Relaxed crystal structures

CaMgF4 (C2/c), relaxed in r2SCAN:
{"group": "C2/c", "cell": {"a": 6.907, "b": 10.84, "c": 5.081, "beta": 129.5}, "sites": [["Ca", "4e", 0, 0.1375, 0.25], ["Mg", "4e", 0, 0.5882, 0.25], ["F", "8f", 0.1494, 0.2907, 0.6493], ["F", "8f", 0.238, 0.4711, 0.2339]]}

BaMgF4 (C2/c), relaxed in r2SCAN:
{"group": "C2/c", "cell": {"a": 7.462, "b": 11.849, "c": 5.211, "beta": 125.9}, "sites": [["Ba", "4e", 0, 0.1396, 0.25], ["Mg", "4e", 0, 0.5775, 0.25], ["F", "8f", 0.1332, 0.3041, 0.6533], ["F", "8f", 0.209, 0.4701, 0.2024]]}

SrMgF4 (C2/c), relaxed in r2SCAN:
{"group": "C2/c", "cell": {"a": 7.153, "b": 11.332, "c": 5.161, "beta": 128.06}, "sites": [["Sr", "4e", 0, 0.1379, 0.25], ["Mg", "4e", 0, 0.5837, 0.25], ["F", "8f", 0.1394, 0.2968, 0.6489], ["F", "8f", 0.2258, 0.4713, 0.2173]]}

SrCaF4 (I41/amd), relaxed in r2SCAN:
{"group": "I4_1/amd", "origin": 2, "cell": {"a": 5.629, "c": 11.192}, "sites": [["Sr", "4a", 0, 0.75, 0.125], ["Ca", "4b", 0, 0.25, 0.375], ["F", "16f", 0.2638, 0, 0]]}
